Relaxed surfaces of Li3TaO4 (C2/c)

Miller indices refer to the conventional cell with roughly a = 8.5 Å, b = 8.5 Å, c = 9.3 Å, beta = 116.9°. A slab's termination, or an adsorbate's site, needn't be the most stable one. Unless it was free, the lattice is the bulk crystal's, which may come from another functional.

A (010) slab (36 Li, 48 O and 12 Ta atoms), relaxed in r2SCAN:
96
Lattice="8.4783 0 0 -4.2226 8.2642 0 0 0 25.9036" pbc="T T F"
O 2.315 1.142 7.533
O 4.052 2.99 7.533
O 2.124 4.997 7.473
O 0.02 7.4 7.473
Li -0.267 1.047 7.581
O 6.21 1.169 7.605
O 0.157 2.963 7.605
Li 6.634 3.085 7.581
Li 4.264 5.031 7.559
Li 0.069 5.377 7.59
Li 2.076 7.019 7.59
Li -2.119 7.365 7.559
O -2.063 5.103 7.743
O 4.208 7.293 7.743
Ta 4.349 0.98 7.849
Ta 2.018 3.152 7.849
Ta -1.952 5.18 9.599
Ta 4.096 7.217 9.599
O 4.265 0.99 9.699
O 2.102 3.142 9.699
Li 6.371 1.131 9.784
Li -0.004 3.001 9.784
O -0.077 5.235 9.773
O 4.387 5.258 9.766
O -2.243 7.138 9.766
O 2.222 7.161 9.773
O 0.005 0.922 9.884
Li 2.15 0.928 9.855
Li 4.218 3.205 9.855
O 6.362 3.21 9.884
Li 1.932 5.171 9.979
Li 0.213 7.225 9.979
Li 4.069 1.042 11.746
Li 2.298 3.09 11.746
O -2.093 5.066 11.769
Li 0.055 5.079 11.837
Li 2.089 7.317 11.837
O 4.238 7.33 11.769
O 2.017 1.088 11.887
O 6.492 1.139 11.875
O -0.125 2.993 11.875
O 4.35 3.044 11.887
Li 4.255 5.259 11.875
Li -2.111 7.137 11.875
Ta 0.138 1.019 12.028
Ta 6.229 3.113 12.028
O 2.141 5.104 11.998
O 0.003 7.292 11.998
O 0.013 0.972 13.905
O 6.354 3.16 13.905
Ta 2.265 5.151 13.876
Ta -0.121 7.245 13.876
Li 2.127 1.127 14.029
Li 4.24 3.005 14.029
O 4.145 5.22 14.017
O 0.142 5.271 14.028
O 2.003 7.125 14.028
O -2.001 7.176 14.017
O 4.257 0.934 14.134
Li 6.406 0.947 14.066
Li -0.039 3.185 14.066
O 2.11 3.198 14.134
Li -2.282 5.175 14.157
Li 4.426 7.222 14.157
Li -0.196 1.039 15.925
Li 6.563 3.093 15.925
O 2.133 5.055 16.02
Li 4.277 5.06 16.049
Li -2.133 7.337 16.049
O 0.012 7.342 16.02
O 2.259 1.126 16.137
O 6.273 1.103 16.13
O 0.094 3.029 16.13
O 4.108 3.006 16.137
Li 0.02 5.263 16.12
Li 2.124 7.133 16.12
O -2.085 5.122 16.205
O 4.23 7.274 16.205
Ta 4.398 1.048 16.305
Ta 1.969 3.085 16.305
Ta -2.002 5.112 18.054
Ta 4.146 7.284 18.054
O 4.287 0.971 18.16
O 2.08 3.161 18.16
Li 2.136 0.899 18.345
Li 6.419 1.245 18.314
Li -0.052 2.887 18.314
Li 4.231 3.233 18.345
Li 1.861 5.179 18.322
O -0.141 5.301 18.299
O 2.285 7.096 18.299
Li 0.284 7.217 18.322
O -0.004 0.865 18.431
O 6.371 3.267 18.431
O 4.443 5.274 18.37
O -2.299 7.122 18.37

A (10-1) slab (36 Li, 48 O and 12 Ta atoms), relaxed in r2SCAN:
96
Lattice="8.4937 0 0 0 9.2956 0 0 0 25.4422" pbc="T T F"
O 7.467 0.38 7.411
O 5.274 5.028 7.411
Li 0.997 0.517 7.595
Li 5.27 0.567 7.583
Li 3.25 5.165 7.595
Li 7.47 5.215 7.583
O 3.142 0.661 7.656
O 1.105 5.309 7.656
O 3.34 3.531 8.592
Li 0.787 3.615 8.612
O 7.324 3.585 8.625
O 0.907 8.179 8.592
O 5.416 8.232 8.625
Li 3.459 8.263 8.612
Ta 5.445 3.748 8.719
Ta 7.295 8.396 8.719
Ta 3.046 1.697 9.179
O 5.182 1.808 9.179
Ta 1.201 6.345 9.179
O 7.559 6.456 9.179
O 1.157 1.827 9.301
O 3.09 6.475 9.301
Li 7.61 1.886 9.556
Li 5.131 6.533 9.556
O 5.313 4.64 10.335
O 7.428 9.288 10.335
Li 5.284 0.043 10.379
O 3.206 0.089 10.407
O 1.041 4.737 10.407
Li 7.456 4.691 10.379
Li 3.21 4.507 10.469
Li 1.036 9.155 10.469
O 3.221 2.589 11.212
Li 1.001 2.781 11.221
O 1.025 7.237 11.212
Li 3.246 7.429 11.221
Li 5.29 2.684 11.44
Li 7.45 7.332 11.44
O 7.413 2.754 11.453
O 5.327 7.402 11.453
Li 7.615 0.855 12.122
Li 5.125 5.503 12.122
O 5.18 0.84 12.32
O 1.168 0.877 12.255
Ta 3.055 0.989 12.339
O 3.079 5.524 12.255
O 7.561 5.488 12.32
Ta 1.192 5.637 12.339
Ta 7.301 3.659 13.103
O 0.933 3.808 13.122
Ta 5.439 8.307 13.103
O 3.314 8.455 13.122
O 5.415 3.771 13.187
O 7.326 8.419 13.187
Li 3.368 3.793 13.321
Li 0.878 8.441 13.321
O 3.166 1.893 13.989
Li 1.044 1.964 14.002
O 1.08 6.541 13.989
Li 3.203 6.611 14.002
Li 5.248 1.867 14.221
O 7.468 2.059 14.23
Li 7.493 6.515 14.221
O 5.272 6.706 14.23
Li 7.457 0.141 14.973
O 7.453 4.559 15.035
Li 5.283 4.789 14.973
O 5.288 9.207 15.035
O 1.066 0.008 15.107
Li 1.037 4.604 15.063
O 3.181 4.656 15.107
Li 3.21 9.252 15.063
Li 3.363 2.762 15.887
Li 0.884 7.41 15.887
O 5.403 2.821 16.141
O 7.337 7.469 16.141
O 0.935 2.84 16.263
Ta 7.293 2.951 16.263
O 3.312 7.488 16.263
Ta 5.448 7.599 16.263
Ta 1.198 0.9 16.724
Ta 3.049 5.547 16.724
Li 5.034 1.032 16.83
O 3.078 1.063 16.818
O 1.169 5.711 16.818
Li 7.706 5.68 16.83
O 7.587 1.116 16.85
O 5.154 5.764 16.85
O 7.389 3.986 17.786
Li 5.244 4.13 17.847
O 5.352 8.634 17.786
Li 7.496 8.778 17.847
Li 1.023 4.081 17.86
Li 3.223 8.729 17.86
O 3.22 4.267 18.031
O 1.027 8.915 18.031
